Relaxed structures from a DFT study of Al on Sc's site at the antiphase boundary on (111) in Al3Sc (Pm-3m); with a shift of 1/2[1-10]

They can include metastable forms, forms that only their symmetry keeps from distorting, and reference structures, such as a clean host or a free molecule. Many lattices were held, and may come from another functional. Learned potentials proposed many of the starting structures, and made any amorphous part.

The perfect crystal (Al3Sc), relaxed in r2SCAN with the lattice free:
{"group": "Pm-3m", "cell": {"a": 4.086}, "sites": [["Al", "3c", 0, 0.5, 0.5], ["Sc", "1a", 0, 0, 0]]}

A periodic cell with the fault and no guest (Al3Sc), relaxed in r2SCAN with the slip held:
{"group": "C2/m", "cell": {"a": 10.009, "b": 5.779, "c": 23.858, "beta": 93.67}, "sites": [["Al", "4i", 0.0232, 0.5, 0.6489], ["Al", "4i", 0.07, 0.5, 0.9496], ["Al", "4i", 0.1278, 0, 0.2518], ["Al", "4i", 0.1744, 0, 0.5497], ["Al", "4i", 0.2212, 0, 0.8476], ["Al", "8j", 0.0307, 0.2508, 0.1523], ["Al", "8j", 0.0756, 0.2499, 0.4504], ["Al", "8j", 0.1213, 0.2497, 0.748], ["Al", "8j", 0.1785, 0.2495, 0.0484], ["Al", "8j", 0.2273, 0.2495, 0.351], ["Sc", "4i", 0.0228, 0, 0.6484], ["Sc", "4i", 0.07, 0, 0.9433], ["Sc", "4i", 0.1286, 0.5, 0.2514], ["Sc", "4i", 0.1744, 0.5, 0.5496], ["Sc", "4i", 0.2197, 0.5, 0.848]]}

A periodic cell with the fault and a point defect at one site (91 Al and 29 Sc atoms), relaxed in r2SCAN:
120
Lattice="8.668 -5.0045 0 0 10.0089 0 -1.3233 -0.764 23.8089" pbc="T T T"
Sc 5.714 -3.373 1.199
Al 1.38 -0.871 1.205
Al 4.272 -0.869 1.205
Al 7.158 -0.871 1.205
Al -0.064 1.63 1.205
Sc 2.826 1.632 1.199
Al 5.716 1.632 1.212
Al 1.383 4.134 1.205
Al 4.271 4.134 1.212
Al 7.159 4.133 1.212
Sc -0.064 6.635 1.199
Al 2.825 6.634 1.205
Al 7.153 -4.207 3.576
Sc 2.822 -1.707 3.561
Al 5.712 -1.71 3.574
Al 1.383 0.798 3.567
Al 4.265 0.799 3.577
Al 7.161 0.799 3.577
Sc -0.067 3.297 3.561
Al 2.825 3.294 3.577
Sc 5.714 3.299 3.592
Al 1.375 5.802 3.574
Al 4.273 5.802 3.577
Al -0.067 8.299 3.576
Al 4.269 -2.54 5.935
Al 7.165 -2.536 5.941
Al 2.825 -0.04 5.929
Al 1.378 2.466 5.929
Al -0.065 4.967 5.935
Al 1.386 7.472 5.941
Sc -0.068 -0.039 5.95
Sc 5.714 -0.028 5.957
Al 4.283 2.473 5.968
Al 7.155 2.469 5.969
Sc 2.832 4.962 5.957
Al 5.716 4.962 5.969
Sc 5.712 -3.332 8.31
Al 1.353 -0.881 8.315
Al 4.28 -0.846 8.303
Al 7.151 -0.85 8.314
Al -0.087 1.613 8.315
Sc 2.779 1.604 8.284
Al 1.407 4.13 8.303
Sc -0.029 6.613 8.31
Al 2.839 6.618 8.314
Al 5.704 1.671 8.4
Al 4.299 4.104 8.4
Al 7.143 4.124 8.397
Sc 2.851 -1.695 10.57
Sc -0.042 3.317 10.57
Al 1.396 0.806 10.713
Al 7.162 0.838 10.732
Al 4.311 0.866 10.736
Al 2.905 3.3 10.736
Al 4.307 5.783 10.732
Al 7.17 -4.203 10.764
Al 5.744 -1.676 10.771
Al 5.79 3.343 10.753
Al 1.421 5.813 10.771
Al -0.054 8.311 10.764
Al 4.37 -2.46 13.062
Al 0.049 0.028 13.104
Al 2.941 0.042 13.058
Al 5.84 0.023 13.115
Al 1.507 2.526 13.058
Al 7.28 2.499 13.094
Al 0.055 5.015 13.062
Al 2.94 5.046 13.115
Al 5.804 5.056 13.094
Sc 4.417 2.55 13.216
Sc 7.27 -2.491 13.254
Sc 1.477 7.541 13.254
Al 5.822 -3.307 15.538
Al 1.505 -0.789 15.53
Sc 4.393 -0.794 15.534
Al 7.287 -0.792 15.531
Al 0.069 1.698 15.53
Al 2.939 1.697 15.514
Al 5.839 1.701 15.536
Sc 1.509 4.201 15.534
Al 4.393 4.207 15.536
Sc 7.275 4.2 15.521
Al 0.047 6.695 15.538
Al 2.958 6.707 15.531
Al 7.283 -4.134 17.909
Al 2.942 -1.635 17.908
Al 5.841 -1.633 17.913
Sc 1.507 0.87 17.89
Al 4.397 0.875 17.91
Sc 7.285 0.867 17.897
Al 0.055 3.365 17.908
Al 2.956 3.37 17.91
Al 5.83 3.366 17.911
Al 1.506 5.875 17.913
Sc 4.394 5.876 17.897
Al 0.061 8.374 17.909
Al 4.396 -2.462 20.272
Sc 7.285 -2.467 20.287
Al 0.057 0.033 20.272
Al 2.954 0.035 20.272
Al 5.838 0.034 20.276
Al 1.507 2.54 20.272
Sc 4.396 2.538 20.292
Al 7.285 2.541 20.272
Al 0.066 5.038 20.272
Al 2.948 5.038 20.276
Al 5.843 5.038 20.272
Sc 1.506 7.543 20.287
Al 5.837 -3.302 22.645
Al 1.503 -0.8 22.644
Sc 4.393 -0.798 22.648
Al 7.283 -0.8 22.644
Al 0.059 1.702 22.644
Al 2.949 1.703 22.645
Al 5.837 1.703 22.646
Sc 1.506 4.203 22.648
Al 4.393 4.204 22.646
Sc 7.281 4.204 22.646
Al 0.059 6.706 22.645
Al 2.949 6.707 22.644

A periodic cell with the fault and a point defect at one site (91 Al and 29 Sc atoms), relaxed in r2SCAN:
120
Lattice="8.668 -5.0045 0 0 10.0089 0 -1.3233 -0.764 23.8089" pbc="T T T"
Sc 5.718 -3.372 1.201
Al 1.385 -0.869 1.204
Al 4.277 -0.868 1.207
Al 7.163 -0.87 1.2
Al -0.06 1.634 1.204
Sc 2.83 1.634 1.221
Al 5.719 1.633 1.204
Al 1.387 4.138 1.207
Al 4.273 4.136 1.204
Al 7.163 4.136 1.198
Sc -0.061 6.638 1.201
Al 2.829 6.639 1.2
Al 7.157 -4.2 3.569
Sc 2.829 -1.705 3.554
Al 5.716 -1.709 3.57
Al 1.385 0.8 3.584
Al 4.271 0.799 3.589
Al 7.163 0.802 3.569
Sc -0.062 3.302 3.554
Al 2.827 3.3 3.589
Sc 5.719 3.302 3.553
Al 1.378 5.804 3.57
Al 4.276 5.802 3.569
Al -0.059 8.298 3.569
Al 4.278 -2.524 5.931
Al 7.183 -2.542 5.934
Sc -0.094 -0.054 5.925
Sc 5.746 -0.052 5.935
Al 7.15 2.458 5.934
Al -0.047 4.967 5.931
Sc 2.828 5.003 5.935
Al 5.704 4.963 5.934
Al 1.39 7.492 5.934
Al 2.826 -0.002 5.976
Al 1.411 2.449 5.976
Al 4.252 2.455 5.991
Sc 5.723 -3.371 8.305
Al 7.155 -0.863 8.302
Al 1.401 -0.825 8.293
Al 4.271 -0.826 8.296
Al -0.014 1.625 8.293
Al 5.674 1.625 8.301
Al 1.42 4.112 8.296
Al 4.244 4.101 8.301
Al 7.18 4.146 8.29
Sc -0.058 6.641 8.305
Al 2.83 6.628 8.302
Al 2.821 1.628 8.41
Sc 2.851 -1.716 10.581
Sc -0.061 3.327 10.581
Sc 5.769 3.331 10.579
Al 1.411 0.815 10.702
Al 7.173 0.819 10.722
Al 4.296 5.802 10.722
Al 7.196 -4.184 10.77
Al 5.738 -1.695 10.766
Al 4.292 0.818 10.752
Al 2.854 3.308 10.752
Al 1.401 5.816 10.766
Al -0.025 8.323 10.77
Al 4.367 -2.483 13.078
Al 0.049 0.029 13.122
Al 2.92 0.02 13.071
Al 5.822 0.026 13.117
Al 1.478 2.519 13.071
Al 7.257 2.521 13.076
Al 0.033 5.023 13.078
Al 2.934 5.029 13.117
Al 5.812 5.024 13.076
Sc 7.263 -2.483 13.276
Sc 4.365 2.52 13.255
Sc 1.482 7.532 13.276
Sc 4.39 -0.802 15.543
Al 7.282 -0.79 15.546
Al 5.841 1.699 15.543
Sc 1.501 4.203 15.543
Al 4.392 4.209 15.543
Sc 7.283 4.205 15.537
Al 2.957 6.702 15.546
Al 5.821 -3.313 15.551
Al 1.506 -0.792 15.55
Al 0.067 1.7 15.55
Al 2.937 1.696 15.554
Al 0.042 6.698 15.551
Al 7.283 -4.133 17.92
Al 2.941 -1.639 17.916
Al 5.839 -1.633 17.92
Sc 1.507 0.87 17.913
Al 4.394 0.873 17.918
Sc 7.284 0.869 17.907
Al 0.051 3.366 17.916
Al 2.953 3.369 17.918
Al 5.826 3.364 17.911
Al 1.505 5.873 17.92
Sc 4.394 5.873 17.907
Al 0.062 8.374 17.92
Al 4.397 -2.462 20.279
Sc 7.287 -2.467 20.293
Al 0.06 0.035 20.282
Al 2.955 0.034 20.28
Al 5.838 0.033 20.281
Al 1.507 2.542 20.28
Sc 4.395 2.537 20.293
Al 7.285 2.542 20.278
Al 0.066 5.039 20.279
Al 2.948 5.039 20.281
Al 5.844 5.038 20.278
Sc 1.508 7.544 20.293
Al 5.841 -3.3 22.646
Sc 4.395 -0.799 22.648
Al 7.284 -0.8 22.646
Al 5.839 1.705 22.646
Sc 1.506 4.206 22.648
Al 4.396 4.204 22.646
Sc 7.284 4.206 22.648
Al 0.063 6.709 22.646
Al 2.949 6.708 22.646
Al 1.506 -0.799 22.651
Al 0.061 1.704 22.651
Al 2.95 1.703 22.65

A periodic cell with the fault and a point defect at one site (91 Al and 29 Sc atoms), relaxed in r2SCAN:
120
Lattice="8.668 -5.0045 0 0 10.0089 0 -1.3233 -0.764 23.8089" pbc="T T T"
Sc 5.717 -3.37 1.199
Al 1.39 -0.873 1.217
Al 4.276 -0.868 1.201
Al 7.162 -0.869 1.2
Al -0.061 1.64 1.217
Sc 2.832 1.635 1.2
Al 5.719 1.633 1.199
Al 1.386 4.137 1.201
Al 4.273 4.137 1.199
Al 7.159 4.133 1.218
Sc -0.06 6.636 1.199
Al 2.829 6.637 1.2
Sc 2.86 -1.722 3.542
Sc -0.061 3.338 3.542
Sc 5.684 3.281 3.538
Al 7.184 -4.219 3.619
Al 5.732 -1.71 3.57
Al 1.362 0.786 3.619
Al 4.26 0.79 3.572
Al 7.16 0.814 3.568
Al 2.814 3.294 3.572
Al 1.385 5.819 3.57
Al 4.285 5.794 3.568
Al -0.062 8.331 3.619
Al 7.2 -2.575 5.93
Al 4.276 -2.536 5.927
Al 2.78 -0.035 5.926
Sc 5.72 -0.034 5.939
Al 1.36 2.426 5.926
Al 4.285 2.474 5.93
Al 7.187 2.513 5.923
Al -0.059 4.971 5.927
Sc 2.83 4.971 5.939
Al 5.769 4.967 5.923
Al 1.37 7.523 5.93
Al -0.063 -0.037 5.975
Sc 5.698 -3.355 8.319
Al 7.153 -0.876 8.293
Al 1.359 -0.848 8.266
Al 4.285 -0.849 8.289
Al -0.055 1.601 8.266
Al 5.733 1.629 8.292
Sc 2.863 1.653 8.32
Al 1.408 4.136 8.289
Al 4.277 4.15 8.292
Al 7.199 4.156 8.259
Sc -0.057 6.612 8.319
Al 2.818 6.633 8.293
Sc 2.845 -1.689 10.566
Sc -0.04 3.309 10.566
Sc 5.741 3.315 10.565
Al 1.391 0.803 10.718
Al 7.175 0.806 10.725
Al 4.285 5.811 10.725
Al 7.189 -4.193 10.779
Al 5.741 -1.688 10.776
Al 4.3 0.812 10.776
Al 2.853 3.318 10.776
Al 1.409 5.816 10.776
Al -0.037 8.322 10.779
Al 4.369 -2.478 13.078
Al 0.048 0.027 13.144
Al 2.926 0.018 13.078
Al 5.826 0.026 13.129
Al 1.478 2.525 13.078
Al 7.259 2.527 13.079
Al 0.038 5.023 13.078
Al 2.936 5.032 13.129
Al 5.818 5.023 13.079
Sc 7.262 -2.48 13.278
Sc 4.373 2.525 13.276
Sc 1.484 7.529 13.278
Sc 4.39 -0.802 15.546
Al 7.281 -0.795 15.55
Al 5.843 1.697 15.55
Sc 1.5 4.203 15.546
Al 4.391 4.212 15.55
Al 2.952 6.703 15.55
Al 5.819 -3.312 15.553
Al 1.503 -0.793 15.551
Al 0.065 1.698 15.551
Al 2.93 1.692 15.552
Sc 7.276 4.201 15.554
Al 0.041 6.695 15.553
Al 7.283 -4.135 17.925
Al 2.94 -1.64 17.919
Al 5.839 -1.635 17.923
Sc 1.503 0.868 17.911
Al 4.393 0.869 17.923
Sc 7.283 0.87 17.909
Al 0.049 3.366 17.919
Al 2.949 3.37 17.923
Al 5.827 3.364 17.92
Al 1.504 5.874 17.923
Sc 4.395 5.872 17.909
Al 0.061 8.374 17.925
Al 4.395 -2.464 20.279
Sc 7.285 -2.467 20.294
Al 0.057 0.033 20.287
Al 2.955 0.035 20.279
Al 5.838 0.034 20.281
Al 1.507 2.541 20.279
Sc 4.396 2.538 20.295
Al 7.285 2.542 20.285
Al 0.064 5.038 20.279
Al 2.949 5.039 20.281
Al 5.844 5.038 20.285
Sc 1.506 7.543 20.294
Al 5.841 -3.3 22.648
Al 1.506 -0.801 22.648
Sc 4.395 -0.799 22.648
Al 7.284 -0.799 22.644
Al 0.059 1.705 22.648
Al 2.95 1.703 22.644
Al 5.839 1.703 22.648
Sc 1.506 4.206 22.648
Al 4.394 4.205 22.648
Al 0.063 6.708 22.648
Al 2.95 6.708 22.644
Sc 7.285 4.206 22.67

A periodic cell with the fault and a point defect at one site (91 Al and 29 Sc atoms), relaxed in r2SCAN:
120
Lattice="8.668 -5.0045 0 0 10.0089 0 -1.3233 -0.764 23.8089" pbc="T T T"
Al 8.595 -3.372 1.207
Sc 5.719 -3.339 1.191
Al 4.269 -0.857 1.209
Al 7.169 -0.858 1.208
Sc 2.801 1.617 1.192
Al 1.392 4.125 1.209
Sc -0.032 6.622 1.191
Al 2.841 6.637 1.208
Al 1.378 9.129 1.207
Al 5.719 1.663 1.251
Al 4.3 4.121 1.251
Al 7.14 4.122 1.251
Al 7.133 -4.246 3.572
Sc 2.826 -1.704 3.556
Al 5.716 -1.71 3.572
Al 1.387 0.801 3.567
Al 4.294 0.84 3.572
Al 7.141 0.842 3.571
Sc -0.063 3.3 3.556
Al 2.875 3.299 3.572
Al 5.718 3.301 3.578
Al 1.378 5.805 3.572
Al 4.3 5.763 3.571
Al -0.111 8.3 3.572
Al 4.267 -2.548 5.925
Al 7.178 -2.542 5.929
Sc -0.03 -0.017 5.95
Al 2.843 -0.035 5.925
Al 1.391 2.479 5.925
Al 4.303 2.484 5.895
Al 7.145 2.479 5.887
Al 5.72 4.948 5.887
Al -0.073 4.969 5.925
Al 1.387 7.488 5.929
Sc 5.718 -0.068 5.952
Sc 2.8 4.986 5.952
Sc 5.721 -3.366 8.306
Al 1.383 -0.869 8.3
Al 4.289 -0.86 8.298
Al 7.159 -0.866 8.301
Al -0.061 1.632 8.3
Sc 2.828 1.633 8.306
Al 5.717 1.62 8.286
Al 1.399 4.145 8.298
Al 4.261 4.142 8.286
Al 7.186 4.149 8.28
Sc -0.055 6.638 8.306
Al 2.83 6.633 8.301
Sc 5.74 3.314 10.545
Sc 2.851 -1.691 10.574
Sc -0.039 3.315 10.574
Al 1.399 0.808 10.727
Al 7.173 0.806 10.722
Al 4.284 5.809 10.722
Al 7.185 -4.189 10.772
Al 5.743 -1.691 10.774
Al 4.3 0.815 10.774
Al 2.856 3.316 10.774
Al 1.407 5.819 10.774
Al -0.035 8.317 10.772
Al 4.37 -2.482 13.076
Al 0.048 0.028 13.124
Al 2.929 0.021 13.077
Al 5.825 0.025 13.127
Al 1.483 2.526 13.077
Al 7.257 2.526 13.071
Al 0.035 5.026 13.076
Al 2.935 5.032 13.127
Al 5.816 5.022 13.071
Sc 7.263 -2.48 13.276
Sc 4.376 2.527 13.276
Sc 1.484 7.531 13.276
Sc 4.39 -0.8 15.544
Al 7.283 -0.794 15.549
Sc 1.502 4.202 15.544
Sc 7.278 4.202 15.542
Al 2.954 6.704 15.549
Al 5.822 -3.312 15.552
Al 1.504 -0.794 15.551
Al 0.064 1.7 15.551
Al 2.934 1.694 15.552
Al 5.842 1.699 15.551
Al 4.392 4.21 15.551
Al 0.043 6.697 15.552
Al 7.282 -4.136 17.922
Al 2.939 -1.638 17.918
Al 5.838 -1.635 17.922
Sc 1.505 0.869 17.91
Al 4.394 0.871 17.927
Sc 7.283 0.869 17.907
Al 0.051 3.365 17.918
Al 2.951 3.37 17.927
Al 5.828 3.365 17.923
Al 1.503 5.874 17.922
Sc 4.394 5.873 17.907
Al 0.06 8.374 17.922
Al 4.397 -2.463 20.278
Sc 7.286 -2.466 20.296
Al 0.058 0.034 20.282
Al 2.953 0.033 20.283
Al 5.838 0.034 20.285
Al 1.505 2.541 20.283
Sc 4.395 2.538 20.316
Al 7.286 2.54 20.282
Al 0.065 5.039 20.278
Al 2.948 5.039 20.285
Al 5.843 5.04 20.282
Sc 1.507 7.542 20.296
Al 5.841 -3.301 22.647
Al 1.508 -0.802 22.648
Al 7.283 -0.801 22.648
Al 0.06 1.707 22.648
Al 0.062 6.709 22.647
Al 2.948 6.708 22.648
Sc 4.395 -0.801 22.653
Al 2.946 1.701 22.665
Al 5.844 1.7 22.663
Sc 1.504 4.206 22.653
Al 4.395 4.211 22.663
Sc 7.287 4.207 22.653

A periodic cell with the fault and a point defect at one site (91 Al and 29 Sc atoms), relaxed in r2SCAN:
120
Lattice="8.668 -5.0045 0 0 10.0089 0 -1.3233 -0.764 23.8089" pbc="T T T"
Sc 5.719 -3.372 1.201
Al 7.165 -0.87 1.203
Al 1.411 -0.827 1.202
Al 4.25 -0.827 1.205
Al -0.011 1.635 1.202
Al 2.83 1.634 1.203
Al 5.669 1.633 1.204
Al 1.409 4.094 1.205
Al 4.249 4.093 1.204
Al 7.162 4.135 1.204
Sc -0.061 6.638 1.201
Al 2.829 6.64 1.203
Al 1.408 0.813 3.525
Al 4.249 0.813 3.529
Al 2.829 3.273 3.529
Al 7.166 -4.193 3.57
Sc 2.828 -1.735 3.564
Al 5.704 -1.707 3.569
Al 7.159 0.811 3.566
Sc -0.089 3.316 3.564
Sc 5.745 3.317 3.565
Al 1.374 5.794 3.569
Al 4.282 5.794 3.566
Al -0.049 8.302 3.57
Al 4.276 -2.535 5.929
Al 7.172 -2.533 5.934
Sc -0.062 -0.036 5.939
Al 2.831 -0.044 5.912
Sc 5.721 -0.035 5.941
Al 1.377 2.474 5.912
Al 4.29 2.477 5.917
Al 7.166 2.466 5.93
Al -0.057 4.971 5.929
Sc 2.83 4.972 5.941
Al 5.719 4.973 5.93
Al 1.393 7.478 5.934
Sc 5.721 -3.37 8.309
Al 1.38 -0.867 8.298
Al 4.29 -0.861 8.297
Al 7.158 -0.867 8.304
Al -0.061 1.629 8.298
Sc 2.833 1.635 8.28
Al 5.719 1.627 8.299
Al 1.4 4.146 8.297
Al 4.269 4.14 8.299
Al 7.181 4.146 8.3
Sc -0.058 6.639 8.309
Al 2.828 6.632 8.304
Sc 2.849 -1.692 10.577
Sc -0.041 3.314 10.577
Sc 5.739 3.314 10.574
Al 1.397 0.806 10.713
Al 7.173 0.806 10.725
Al 4.285 5.809 10.725
Al 7.187 -4.191 10.775
Al 5.742 -1.691 10.775
Al 4.294 0.816 10.768
Al 2.854 3.311 10.768
Al 1.407 5.818 10.775
Al -0.036 8.319 10.775
Al 4.37 -2.481 13.078
Al 0.049 0.028 13.127
Al 2.926 0.019 13.076
Al 5.825 0.025 13.126
Al 1.479 2.524 13.076
Al 7.258 2.524 13.078
Al 0.036 5.025 13.078
Al 2.934 5.032 13.126
Al 5.815 5.024 13.078
Sc 7.264 -2.481 13.278
Sc 4.371 2.524 13.276
Sc 1.483 7.531 13.278
Sc 4.39 -0.802 15.542
Sc 1.501 4.203 15.542
Sc 7.28 4.203 15.544
Al 5.822 -3.312 15.553
Al 1.504 -0.794 15.556
Al 7.283 -0.793 15.551
Al 0.065 1.7 15.556
Al 2.932 1.693 15.559
Al 5.843 1.699 15.55
Al 4.393 4.21 15.55
Al 0.043 6.698 15.553
Al 2.954 6.704 15.551
Al 7.282 -4.135 17.926
Al 2.94 -1.64 17.92
Al 5.839 -1.634 17.923
Sc 1.504 0.868 17.929
Al 4.394 0.868 17.926
Sc 7.284 0.868 17.91
Al 0.05 3.367 17.92
Al 2.949 3.371 17.926
Al 5.828 3.365 17.918
Al 1.505 5.874 17.923
Sc 4.394 5.874 17.91
Al 0.06 8.374 17.926
Al 4.395 -2.464 20.281
Sc 7.284 -2.465 20.3
Al 0.054 0.031 20.298
Al 2.96 0.032 20.294
Al 5.839 0.035 20.284
Al 1.507 2.548 20.294
Sc 4.398 2.539 20.299
Al 7.286 2.54 20.28
Al 0.064 5.038 20.281
Al 2.95 5.039 20.284
Al 5.843 5.04 20.28
Sc 1.507 7.541 20.3
Sc 4.422 -0.814 22.643
Sc 1.506 4.236 22.643
Sc 7.256 4.189 22.643
Al 5.846 -3.311 22.652
Al 1.506 -0.774 22.691
Al 7.297 -0.8 22.653
Al 0.082 1.691 22.691
Al 2.929 1.691 22.69
Al 5.832 1.694 22.653
Al 4.383 4.204 22.653
Al 0.055 6.719 22.652
Al 2.955 6.72 22.653
